Relaxed structures: Pnma Ru4Si3(001) on P-6m2 WC(10-11)

2 cells of Ru4Si3(001) on 4 of WC(10-11), with [010] along [11-2-3]; the film is strained by +5.0% and +1.2% in the plane and −2.7% along its normal. The learned potential PET-MAD placed the film on the substrate, for up to three pairs of terminations. DFT then relaxed up to 6 Å on each side of the interface, with the rest of the substrate held and the rest of the film rigid, and the same atoms of each slab alone.

The interface (28 C, 32 Ru, 24 Si and 28 W atoms), relaxed in r2SCAN+rVV10:
112
Lattice="-1.4525 3.7887 0 -10.1672 -3.7887 0 0 0 43.2" pbc="T T F"
C -10.17 -0.844 7.306
C -7.265 -0.844 7.306
C -4.36 -0.844 7.306
C -2.908 2.945 7.306
W -8.713 -2.392 7.592
W -7.26 1.397 7.592
W -4.355 1.397 7.592
W -1.45 1.397 7.592
C -10.168 -2.931 9.148
C -8.715 0.858 9.148
C -5.81 0.858 9.148
C -2.905 0.858 9.148
W -10.168 -0.765 9.44
W -7.263 -0.765 9.44
W -4.358 -0.765 9.44
W -2.906 3.023 9.44
C -8.716 -1.276 11.043
C -5.811 -1.276 11.043
C -4.359 2.513 11.043
C -1.454 2.513 11.043
W -10.167 -2.887 11.348
W -8.715 0.901 11.348
W -5.81 0.901 11.348
W -2.905 0.901 11.348
C -10.167 0.393 12.926
C -7.262 0.393 12.926
C -4.357 0.393 12.926
C -1.452 0.393 12.926
W -8.715 -1.223 13.24
W -5.81 -1.223 13.24
W -4.357 2.566 13.24
W -1.453 2.566 13.24
C -10.176 -1.719 14.807
C -7.264 -1.729 14.797
C -5.799 2.052 14.81
C -2.906 2.065 14.827
W -7.258 0.445 15.104
W -4.348 0.44 15.124
W -10.182 0.455 15.107
W -1.46 0.45 15.131
C -8.715 -0.055 16.65
C -5.794 -0.074 16.668
C -2.904 -0.068 16.733
C -1.469 3.766 16.704
W -7.268 -1.675 16.984
W -10.191 -1.647 17.005
W -5.789 2.077 17.009
W -2.915 2.121 17.039
C -8.711 -2.117 18.487
C -7.242 1.548 18.579
C -4.374 1.584 18.558
C -1.502 1.64 18.643
W -5.784 -0.084 18.821
W -8.725 0.023 18.775
W -10.131 -3.712 18.863
W -2.88 -0.022 18.95
Si -4.613 1.615 20.534
Ru -7.135 0.768 20.705
Ru -2.154 2.232 20.685
Si -10.052 -0.649 20.811
Ru -4.65 -0.584 21.442
Ru -10.049 -2.799 21.714
Si -2.099 0.154 21.92
Si -6.966 -1.407 22.002
Ru -8.937 -0.139 22.742
Ru -3.86 1.753 22.806
Ru -6.42 0.873 23.268
Ru -1.324 2.666 23.354
Si -9.562 -2.538 24.037
Si -4.497 -0.599 23.969
Ru -7.302 -1.66 24.413
Ru -2.238 0.194 24.433
Ru -9.722 -0.407 25.414
Ru -4.682 1.46 25.441
Si -7.27 0.513 25.471
Si -2.235 2.368 25.493
Si -8.272 -2.046 26.63
Ru -5.599 -1.036 26.641
Si -3.189 -0.152 26.63
Ru -0.515 0.859 26.641
Si -10.501 -0.688 27.718
Ru -8.098 0.194 27.709
Si -5.417 1.206 27.718
Ru -3.015 2.088 27.709
Ru -9.019 -2.308 28.949
Si -6.4 -1.343 28.898
Ru -3.936 -0.414 28.949
Si -1.316 0.551 28.898
Ru -6.366 0.837 29.922
Ru -1.283 2.732 29.922
Si -9.139 -0.195 30.296
Si -4.055 1.7 30.296
Ru -7.278 -1.669 31.077
Ru -2.194 0.226 31.077
Ru -9.818 -2.614 31.582
Ru -4.734 -0.72 31.582
Si -6.544 0.769 32.448
Si -1.46 2.664 32.448
Ru -8.903 -0.113 32.706
Ru -3.82 1.782 32.706
Ru -6.511 -1.385 33.627
Ru -1.428 0.509 33.627
Si -8.902 -2.278 33.746
Si -3.818 -0.384 33.746
Ru -10.703 -0.779 34.836
Ru -5.62 1.115 34.836
Si -7.942 0.248 35.001
Si -2.858 2.142 35.001
Ru -8.085 -1.973 35.899
Si -5.679 -1.084 35.895
Ru -3.002 -0.079 35.899
Si -0.595 0.811 35.895

The strained slab of Pnma Ru4Si3(001) alone (32 Ru and 24 Si atoms), relaxed in r2SCAN+rVV10:
56
Lattice="-1.4525 3.7887 0 -10.1672 -3.7887 0 0 0 28.8" pbc="T T F"
Si -9.809 -0.412 6.755
Si -4.728 1.482 6.756
Ru -7.259 0.524 6.851
Ru -2.174 2.419 6.852
Ru -9.814 -2.586 7.645
Ru -4.732 -0.692 7.646
Si -6.946 -1.521 8.094
Si -1.861 0.374 8.094
Ru -8.914 -0.085 8.908
Ru -3.83 1.81 8.907
Ru -6.383 0.861 9.384
Ru -1.299 2.755 9.384
Si -9.515 -2.473 10.029
Si -4.432 -0.579 10.029
Ru -7.277 -1.638 10.516
Ru -2.194 0.256 10.516
Ru -9.733 -0.397 11.534
Ru -4.649 1.498 11.534
Si -7.232 0.546 11.584
Si -2.149 2.44 11.584
Si -8.258 -2.018 12.735
Ru -5.584 -1.008 12.745
Si -3.174 -0.123 12.735
Ru -0.501 0.887 12.745
Si -10.486 -0.66 13.823
Ru -8.084 0.222 13.814
Si -5.402 1.234 13.823
Ru -3.001 2.116 13.814
Si -6.385 -1.315 15.003
Si -1.302 0.58 15.003
Ru -9.005 -2.28 15.053
Ru -3.921 -0.386 15.053
Ru -6.352 0.866 16.027
Ru -1.268 2.76 16.027
Si -9.124 -0.167 16.4
Si -4.041 1.728 16.4
Ru -7.263 -1.641 17.182
Ru -2.18 0.254 17.182
Ru -9.803 -2.586 17.687
Ru -4.72 -0.692 17.687
Si -6.53 0.798 18.553
Si -1.446 2.692 18.553
Ru -8.889 -0.085 18.81
Ru -3.805 1.81 18.81
Ru -6.497 -1.357 19.731
Ru -1.413 0.537 19.731
Si -8.887 -2.25 19.851
Si -3.804 -0.356 19.851
Ru -10.689 -0.751 20.941
Ru -5.605 1.143 20.941
Si -7.928 0.276 21.105
Si -2.844 2.17 21.105
Ru -8.071 -1.945 22.004
Si -5.664 -1.055 22
Ru -2.987 -0.05 22.004
Si -0.581 0.839 22

The interface (28 C, 32 Ru, 24 Si and 28 W atoms), relaxed in r2SCAN+rVV10:
112
Lattice="-1.4525 3.7887 0 -10.1672 -3.7887 0 0 0 43.2" pbc="T T F"
C -10.17 -0.844 7.28
C -7.265 -0.844 7.28
C -4.36 -0.844 7.28
C -2.908 2.945 7.28
W -8.713 -2.392 7.566
W -7.26 1.397 7.566
W -4.355 1.397 7.566
W -1.45 1.397 7.566
C -10.168 -2.931 9.122
C -8.715 0.858 9.122
C -5.81 0.858 9.122
C -2.905 0.858 9.122
W -10.168 -0.765 9.415
W -7.263 -0.765 9.415
W -4.358 -0.765 9.415
W -2.906 3.023 9.415
C -8.716 -1.276 11.018
C -5.811 -1.276 11.018
C -4.359 2.513 11.018
C -1.454 2.513 11.018
W -10.167 -2.887 11.322
W -8.715 0.901 11.322
W -5.81 0.901 11.322
W -2.905 0.901 11.322
C -10.167 0.393 12.901
C -7.262 0.393 12.901
C -4.357 0.393 12.901
C -1.452 0.393 12.901
W -8.715 -1.223 13.214
W -5.81 -1.223 13.214
W -4.357 2.566 13.214
W -1.453 2.566 13.214
C -10.178 -1.722 14.782
C -7.262 -1.732 14.768
C -5.798 2.054 14.787
C -2.906 2.065 14.808
W -7.255 0.446 15.075
W -4.346 0.441 15.101
W -10.182 0.454 15.076
W -1.462 0.451 15.107
C -8.715 -0.058 16.612
C -5.792 -0.079 16.647
C -2.903 -0.064 16.715
C -1.471 3.764 16.686
W -7.263 -1.68 16.947
W -10.19 -1.65 16.974
W -5.791 2.079 16.984
W -2.914 2.124 17.025
C -8.705 -2.133 18.45
C -7.246 1.536 18.53
C -4.39 1.579 18.551
C -1.482 1.64 18.622
W -8.73 0.004 18.73
W -10.107 -3.705 18.834
W -5.8 -0.088 18.804
W -2.888 -0.013 18.931
Si -4.655 1.625 20.513
Ru -7.215 0.803 20.682
Ru -2.18 2.261 20.662
Si -10.026 -0.597 20.854
Ru -4.692 -0.545 21.439
Si -7.596 -1.643 21.553
Si -2.325 0.082 21.653
Ru -9.907 -2.706 21.927
Ru -8.86 -0.104 22.891
Si -6.385 0.794 22.91
Ru -3.946 1.791 22.888
Si -1.576 2.628 22.963
Ru -6.416 -1.372 23.815
Ru -1.595 0.475 23.961
Si -8.735 -2.191 24.236
Si -3.868 -0.388 24.211
Ru -10.683 -0.754 25.008
Ru -5.594 1.124 25.073
Ru -8.155 0.184 25.552
Ru -3.071 2.078 25.552
Si -6.287 -1.285 26.331
Si -1.203 0.61 26.331
Ru -9.061 -2.319 26.711
Ru -3.977 -0.424 26.711
Si -9.022 -0.135 27.735
Ru -6.416 0.827 27.681
Si -3.939 1.759 27.735
Ru -1.333 2.722 27.681
Si -10.01 -2.683 28.915
Ru -7.337 -1.674 28.926
Si -4.927 -0.789 28.915
Ru -2.253 0.221 28.926
Ru -9.837 -0.444 29.994
Si -7.155 0.569 30.003
Ru -4.753 1.451 29.994
Si -2.072 2.463 30.003
Si -8.138 -1.981 31.183
Ru -5.674 -1.051 31.234
Si -3.054 -0.086 31.183
Ru -0.59 0.843 31.234
Ru -8.119 0.195 32.214
Ru -3.035 2.089 32.214
Si -10.936 -0.852 32.685
Si -5.852 1.042 32.685
Ru -9.001 -2.298 33.363
Ru -3.918 -0.404 33.363
Ru -6.458 -1.351 33.8
Ru -1.375 0.544 33.8
Si -8.441 0.084 34.64
Si -3.358 1.978 34.64
Ru -10.683 -0.756 35.084
Ru -5.599 1.138 35.084
Ru -8.092 -1.946 35.873
Ru -3.009 -0.052 35.873
Si -5.616 -1.042 35.96
Si -0.533 0.852 35.96

The strained slab of Pnma Ru4Si3(001) alone (32 Ru and 24 Si atoms), relaxed in r2SCAN+rVV10:
56
Lattice="-1.4525 3.7887 0 -10.1672 -3.7887 0 0 0 28.8" pbc="T T F"
Ru -7.203 0.536 6.749
Ru -2.122 2.43 6.749
Si -9.923 -0.46 6.799
Si -4.837 1.434 6.798
Si -7.315 -1.671 7.683
Si -2.233 0.222 7.683
Ru -9.796 -2.587 7.849
Ru -4.712 -0.693 7.846
Ru -8.879 -0.079 8.961
Si -6.555 0.796 8.964
Ru -3.797 1.814 8.961
Si -1.474 2.689 8.965
Ru -6.51 -1.355 9.995
Ru -1.429 0.538 9.996
Si -8.85 -2.233 10.198
Si -3.768 -0.339 10.197
Ru -10.647 -0.736 11.077
Ru -5.564 1.158 11.078
Ru -8.118 0.206 11.607
Ru -3.034 2.1 11.607
Si -6.25 -1.262 12.386
Si -1.166 0.632 12.386
Ru -9.024 -2.296 12.766
Ru -3.941 -0.402 12.766
Ru -6.38 0.849 13.736
Ru -1.296 2.744 13.736
Si -8.986 -0.114 13.79
Si -3.902 1.781 13.79
Si -9.974 -2.662 14.97
Ru -7.3 -1.652 14.98
Si -4.89 -0.767 14.97
Ru -2.217 0.243 14.98
Ru -9.8 -0.422 16.049
Ru -4.717 1.473 16.049
Si -7.119 0.591 16.058
Si -2.035 2.485 16.058
Si -8.101 -1.959 17.238
Si -3.018 -0.064 17.238
Ru -5.638 -1.029 17.289
Ru -0.554 0.865 17.289
Ru -8.082 0.217 18.268
Ru -2.999 2.111 18.268
Si -10.899 -0.83 18.74
Si -5.816 1.065 18.74
Ru -8.965 -2.276 19.418
Ru -3.881 -0.382 19.418
Ru -6.422 -1.329 19.855
Ru -1.338 0.566 19.855
Si -8.405 0.106 20.695
Si -3.321 2 20.695
Ru -10.647 -0.734 21.139
Ru -5.563 1.16 21.139
Ru -8.056 -1.924 21.928
Ru -2.972 -0.03 21.928
Si -5.58 -1.02 22.015
Si -0.496 0.874 22.015

The interface (28 C, 32 Ru, 24 Si and 28 W atoms), relaxed in r2SCAN+rVV10:
112
Lattice="-1.4525 3.7887 0 -10.1672 -3.7887 0 0 0 43.2" pbc="T T F"
C -10.17 -0.844 7.39
C -7.265 -0.844 7.39
C -4.36 -0.844 7.39
C -2.908 2.945 7.39
W -8.713 -2.392 7.676
W -7.26 1.397 7.676
W -4.355 1.397 7.676
W -1.45 1.397 7.676
C -10.168 -2.931 9.232
C -8.715 0.858 9.232
C -5.81 0.858 9.232
C -2.905 0.858 9.232
W -10.168 -0.765 9.525
W -7.263 -0.765 9.525
W -4.358 -0.765 9.525
W -2.906 3.023 9.525
C -8.716 -1.276 11.128
C -5.811 -1.276 11.128
C -4.359 2.513 11.128
C -1.454 2.513 11.128
W -10.167 -2.887 11.432
W -8.715 0.901 11.432
W -5.81 0.901 11.432
W -2.905 0.901 11.432
C -10.167 0.393 13.011
C -7.262 0.393 13.011
C -4.357 0.393 13.011
C -1.452 0.393 13.011
W -8.715 -1.223 13.324
W -5.81 -1.223 13.324
W -4.357 2.566 13.324
W -1.453 2.566 13.324
C -10.165 -1.732 14.877
C -7.249 -1.733 14.9
C -5.812 2.065 14.92
C -2.916 2.066 14.889
W -10.158 0.446 15.184
W -7.251 0.443 15.214
W -4.369 0.451 15.218
W -1.467 0.453 15.183
C -1.452 3.73 16.71
C -8.696 -0.077 16.765
C -5.809 -0.063 16.834
C -2.925 -0.026 16.79
W -10.164 -1.681 17.055
W -7.242 -1.707 17.101
W -5.822 2.125 17.14
W -2.929 2.138 17.079
C -1.439 1.651 18.547
C -8.696 -2.256 18.644
C -7.298 1.583 18.682
C -4.387 1.648 18.733
W -0.009 -0.002 18.824
W -8.705 -0.086 18.921
W -2.844 0.087 18.935
W -5.793 -0.008 19.055
Si -6.104 -2.169 20.658
Ru -8.679 -3.004 20.811
Ru -5.091 2.279 20.77
Si -2.716 3.239 20.943
Ru -7.598 -0.558 21.634
Si -10.46 -1.612 21.731
Si -5.188 0.127 21.817
Ru -2.694 1.086 21.944
Ru -5.368 -1.957 23.012
Si -9.38 0.799 23.035
Si -4.466 2.646 23.049
Ru -1.644 3.683 23.04
Ru -9.367 -1.365 24.062
Si -7.009 -0.451 24.11
Ru -4.424 0.528 24.174
Si -1.937 1.468 24.172
Ru -1.99 -0.728 25.175
Ru -8.477 1.161 25.2
Si -4.293 -1.597 25.52
Si -10.767 0.306 25.499
Ru -6.109 -0.111 26.309
Ru -1.025 1.783 26.309
Ru -8.65 -1.059 26.818
Ru -3.567 0.836 26.818
Si -6.782 -2.527 27.598
Si -1.698 -0.633 27.598
Ru -9.556 -3.561 27.977
Ru -4.473 -1.667 27.977
Ru -6.912 -0.416 28.948
Ru -1.828 1.479 28.948
Si -9.518 -1.378 29.001
Si -4.434 0.516 29.001
Ru -7.832 -2.916 30.192
Ru -2.749 -1.022 30.192
Si -6.875 1.757 30.181
Si -1.791 3.651 30.181
Ru -10.332 -1.686 31.261
Si -7.651 -0.674 31.269
Ru -5.249 0.208 31.261
Si -2.567 1.22 31.269
Si -10.076 0.568 32.449
Si -4.993 2.462 32.449
Ru -6.141 -2.289 32.547
Ru -1.057 -0.394 32.547
Ru -8.593 -1.04 33.442
Ru -3.509 0.855 33.442
Si -6.041 -0.087 33.625
Si -0.958 1.808 33.625
Ru -10.837 0.287 34.693
Ru -5.754 2.181 34.693
Ru -8.392 1.201 35.132
Ru -3.308 3.096 35.132
Si -9.296 -1.293 35.771
Ru -6.632 -0.305 35.828
Si -4.213 0.602 35.771
Ru -1.549 1.589 35.828

The strained slab of Pnma Ru4Si3(001) alone (32 Ru and 24 Si atoms), relaxed in r2SCAN+rVV10:
56
Lattice="-1.4525 3.7887 0 -10.1672 -3.7887 0 0 0 28" pbc="T T F"
Ru -8.748 -3.25 6.497
Si -6.156 -2.275 6.504
Ru -3.665 -1.355 6.497
Si -1.073 -0.38 6.504
Si -10.262 -1.651 7.463
Ru -7.67 -0.682 7.495
Si -5.178 0.244 7.463
Ru -2.586 1.212 7.495
Si -8.037 -2.976 8.668
Ru -5.314 -1.966 8.745
Si -2.954 -1.082 8.668
Ru -0.23 -0.072 8.745
Ru -9.427 -1.332 9.801
Si -7.004 -0.426 9.776
Ru -4.343 0.563 9.801
Si -1.92 1.468 9.776
Ru -7.062 -2.613 10.858
Ru -1.979 -0.719 10.858
Si -9.358 -3.468 11.15
Si -4.275 -1.574 11.15
Ru -6.098 -0.09 11.962
Ru -1.014 1.804 11.962
Ru -8.639 -1.038 12.471
Ru -3.555 0.857 12.471
Si -6.771 -2.506 13.25
Si -1.687 -0.612 13.25
Ru -9.545 -3.54 13.63
Ru -4.462 -1.646 13.63
Ru -6.901 -0.395 14.601
Ru -1.817 1.5 14.601
Si -9.507 -1.357 14.654
Si -4.423 0.537 14.654
Ru -7.821 -2.895 15.845
Si -5.411 -2.011 15.834
Ru -2.738 -1.001 15.845
Si -0.328 -0.117 15.834
Ru -10.321 -1.665 16.913
Si -7.64 -0.653 16.922
Ru -5.238 0.229 16.913
Si -2.556 1.241 16.922
Si -8.613 -3.2 18.102
Si -3.529 -1.305 18.102
Ru -6.13 -2.268 18.199
Ru -1.046 -0.373 18.199
Ru -8.582 -1.019 19.095
Ru -3.498 0.876 19.095
Si -6.03 -0.066 19.278
Si -0.947 1.829 19.278
Ru -9.374 -3.481 20.346
Ru -4.29 -1.586 20.346
Ru -6.928 -2.566 20.784
Ru -1.844 -0.672 20.784
Si -9.285 -1.272 21.424
Si -4.202 0.623 21.424
Ru -6.621 -0.284 21.481
Ru -1.538 1.61 21.481
